Relaxed structures: Fd-3m MgAl2O4(110) on I4mm Pb2ZrTiO6(100) [perovskite (110)]

1 cell of MgAl2O4(110) on 1 of Pb2ZrTiO6(100), with [1-10] along [010]; the film is strained by +2.8% and −0.3% in the plane and −1.0% along its normal. The learned potential PET-MAD placed the film on the substrate, for up to three pairs of terminations. DFT then relaxed up to 6 Å on each side of the interface, with the rest of the substrate held and the rest of the film rigid, and the same atoms of each slab alone.

The interface (28 Al, 14 Mg, 98 O, 14 Pb, 7 Ti and 7 Zr atoms), relaxed in r2SCAN+rVV10:
168
Lattice="5.683 0 0 0 8.287 0 0 0 53.76" pbc="T T F"
O 4.354 2.398 7.078
O 1.814 6.647 7.118
Pb 3.121 4.222 7.801
Pb 2.779 0.2 8.078
O 5.481 4.531 8.21
O 0.293 0.46 8.309
Ti 5.592 2.329 8.345
Zr 0.247 6.495 8.253
O 1.728 2.713 9.194
O 4.044 6.805 9.456
O 4.578 2.457 9.837
O 1.276 6.538 9.892
O 2.655 0.429 10.913
Zr 2.811 2.402 10.945
Ti 2.923 6.496 10.942
O 3.03 4.661 11.018
Pb 0.16 0.108 11.09
Pb 5.585 4.305 11.142
O 1.462 6.78 12.394
O 4.221 6.78 12.394
O 1.379 2.637 12.477
O 4.304 2.637 12.477
Pb 2.841 0.069 13.856
O 0 0.53 13.856
Ti 0 2.364 13.856
Pb 2.841 4.212 13.856
O 0 4.537 13.856
Zr 0 6.49 13.856
O 1.379 2.637 15.235
O 4.304 2.637 15.235
O 1.462 6.78 15.318
O 4.221 6.78 15.318
Pb 0 0.069 16.698
O 2.841 0.393 16.698
Zr 2.841 2.346 16.698
Pb 0 4.212 16.698
O 2.841 4.674 16.698
Ti 2.841 6.507 16.698
O 1.462 6.78 18.077
O 4.221 6.78 18.077
O 1.379 2.637 18.16
O 4.304 2.637 18.16
Pb 2.841 0.069 19.539
O 0 0.53 19.539
Ti 0 2.364 19.539
Pb 2.841 4.212 19.539
O 0 4.537 19.539
Zr 0 6.49 19.539
O 1.379 2.637 20.918
O 4.304 2.637 20.918
O 1.453 6.825 20.972
O 4.205 6.778 21.013
Pb 0.244 0.154 22.28
Pb 0.169 4.302 22.318
O 2.733 4.698 22.337
O 2.765 0.398 22.372
Zr 2.889 2.353 22.398
Ti 2.877 6.544 22.419
O 1.316 6.742 23.682
O 1.377 2.663 23.831
O 4.359 2.826 23.787
O 4.124 6.55 23.836
Pb 3.221 4.407 25.047
O 5.611 0.565 25.19
Ti 0.044 2.408 25.201
Zr 5.648 6.752 25.164
O 0.054 4.634 25.384
Pb 3.151 0.568 26.013
O 4.176 2.629 26.421
O 1.195 2.725 26.691
O 4.037 6.649 26.821
O 1.09 6.489 26.919
Al 0.91 4.515 26.993
O 2.532 0.26 28.219
Mg 0.988 1.462 28.239
Mg 3.874 3.496 28.168
O 2.326 4.699 28.163
Al 2.513 6.636 28.185
O 5.227 0.259 28.337
O 5.406 4.704 28.299
Al 5.3 6.729 28.263
O 1.067 6.479 29.48
O 3.86 6.756 29.463
Al 3.889 0.449 29.567
O 3.871 2.376 29.741
Al 1.032 4.59 29.682
O 1.034 2.661 29.764
O 2.6 0.575 31.017
Al 2.455 2.497 31.037
Al 5.293 2.498 31.043
O 2.321 4.444 31.038
Mg 3.875 5.614 31.041
Mg 1.033 7.701 31.013
O 5.149 0.577 31.055
O 5.434 4.449 31.057
O 3.874 2.378 32.309
O 1.032 2.646 32.31
Al 3.874 0.44 32.447
Al 1.032 4.583 32.447
O 1.033 6.521 32.585
O 3.873 6.788 32.584
O 2.594 0.305 33.858
O 5.155 0.303 33.858
Mg 1.033 1.47 33.859
Mg 3.872 3.553 33.858
O 2.312 4.719 33.859
O 5.434 4.718 33.859
Al 2.453 6.655 33.859
Al 5.294 6.655 33.858
O 1.032 6.521 35.131
O 3.873 6.789 35.133
Al 3.873 0.44 35.27
Al 1.032 4.583 35.27
O 3.874 2.377 35.408
O 1.032 2.645 35.407
O 2.592 0.575 36.682
O 5.153 0.576 36.681
Al 2.453 2.511 36.681
Al 5.295 2.512 36.681
O 2.313 4.447 36.681
O 5.435 4.449 36.681
Mg 3.874 5.613 36.681
Mg 1.03 7.696 36.681
O 3.874 2.378 37.954
O 1.032 2.646 37.956
Al 3.874 0.44 38.093
Al 1.032 4.583 38.093
O 1.033 6.521 38.231
O 3.873 6.788 38.23
O 2.594 0.305 39.503
O 5.155 0.303 39.504
Mg 1.033 1.47 39.504
Mg 3.872 3.553 39.504
O 2.312 4.719 39.504
O 5.434 4.718 39.505
Al 2.453 6.655 39.504
Al 5.294 6.655 39.504
O 1.032 6.521 40.777
O 3.873 6.789 40.779
Al 3.873 0.44 40.915
Al 1.032 4.583 40.916
O 3.874 2.377 41.054
O 1.032 2.645 41.052
O 2.615 0.583 42.317
O 5.133 0.586 42.319
Al 2.45 2.48 42.329
Al 5.298 2.482 42.331
O 2.326 4.441 42.292
O 5.419 4.438 42.297
Mg 3.875 5.633 42.343
Mg 1.031 7.78 42.271
O 3.874 2.387 43.635
O 1.034 2.662 43.627
Al 1.029 4.56 43.621
O 1.022 6.481 43.71
Al 3.882 0.492 43.869
O 3.884 6.755 43.991
O 2.384 4.826 45.032
Al 2.324 6.772 44.974
Al 5.429 6.775 44.996
O 2.504 0.253 45.06
O 5.255 0.263 45.077
Mg 3.846 3.602 45.096
O 5.365 4.784 45.082
Mg 1.051 1.516 45.397
Al 1.057 4.623 46.25
O 1.04 6.446 46.335
O 1.166 2.996 46.693

The strained slab of Fd-3m MgAl2O4(110) alone (28 Al, 14 Mg and 56 O atoms), relaxed in r2SCAN+rVV10:
98
Lattice="5.683 0 0 0 8.287 0 0 0 33.6" pbc="T T F"
O 1.909 3.052 6.875
O 1.095 6.426 7.058
Al 1.219 4.612 7.19
Mg 1.175 1.549 8.035
Mg 3.68 3.493 8.114
O 5.416 4.585 8.187
O 2.556 0.241 8.335
O 5.308 0.334 8.264
Al 5.48 6.847 8.337
O 2.43 4.913 8.499
Al 2.368 6.778 8.459
O 3.971 6.776 9.369
Al 3.932 0.52 9.511
O 3.874 2.407 9.73
O 0.991 6.506 9.665
O 1.057 2.658 9.769
Al 1.022 4.561 9.764
O 5.142 0.599 11.048
Al 5.296 2.499 11.043
Mg 3.875 5.629 11.015
O 2.626 0.58 11.06
Al 2.46 2.49 11.057
O 5.417 4.44 11.075
O 2.316 4.451 11.113
Mg 1.033 7.786 11.128
O 3.874 2.379 12.33
O 1.032 2.647 12.332
Al 3.874 0.441 12.469
Al 1.032 4.584 12.468
O 1.033 6.522 12.607
O 3.873 6.79 12.605
O 2.594 0.306 13.879
O 5.155 0.305 13.88
Mg 1.033 1.471 13.88
Mg 3.872 3.554 13.88
O 2.312 4.72 13.88
O 5.434 4.72 13.881
Al 2.453 6.657 13.88
Al 5.294 6.656 13.88
O 1.033 6.522 15.153
O 3.873 6.79 15.155
Al 3.873 0.441 15.291
Al 1.032 4.584 15.291
O 3.874 2.379 15.43
O 1.032 2.646 15.428
O 2.592 0.576 16.703
O 5.153 0.577 16.703
Al 2.453 2.512 16.703
Al 5.295 2.513 16.703
O 2.313 4.448 16.703
O 5.435 4.45 16.702
Mg 3.875 5.614 16.703
Mg 1.031 7.697 16.702
O 3.874 2.379 17.976
O 1.032 2.647 17.978
Al 3.874 0.441 18.114
Al 1.032 4.584 18.114
O 1.033 6.522 18.252
O 3.873 6.79 18.251
O 2.594 0.306 19.525
O 5.155 0.305 19.526
Mg 1.033 1.471 19.526
Mg 3.872 3.554 19.525
O 2.312 4.72 19.526
O 5.434 4.72 19.526
Al 2.453 6.657 19.526
Al 5.294 6.656 19.526
O 1.033 6.522 20.799
O 3.873 6.79 20.8
Al 3.873 0.441 20.937
Al 1.032 4.584 20.937
O 3.874 2.379 21.075
O 1.032 2.646 21.074
O 2.615 0.584 22.338
O 5.133 0.587 22.341
O 2.326 4.442 22.314
O 5.419 4.439 22.319
Mg 1.031 7.781 22.292
Al 2.45 2.482 22.35
Al 5.298 2.483 22.352
Mg 3.875 5.634 22.365
O 1.034 2.663 23.648
Al 1.029 4.561 23.643
O 3.874 2.389 23.656
O 1.022 6.482 23.731
Al 3.882 0.493 23.891
O 3.884 6.756 24.013
Al 2.324 6.773 24.996
Al 5.429 6.776 25.017
O 2.504 0.254 25.082
O 5.255 0.264 25.098
Mg 3.846 3.603 25.118
O 2.384 4.827 25.053
O 5.365 4.785 25.103
Mg 1.051 1.517 25.419
Al 1.057 4.624 26.271
O 1.04 6.447 26.357
O 1.166 2.997 26.714
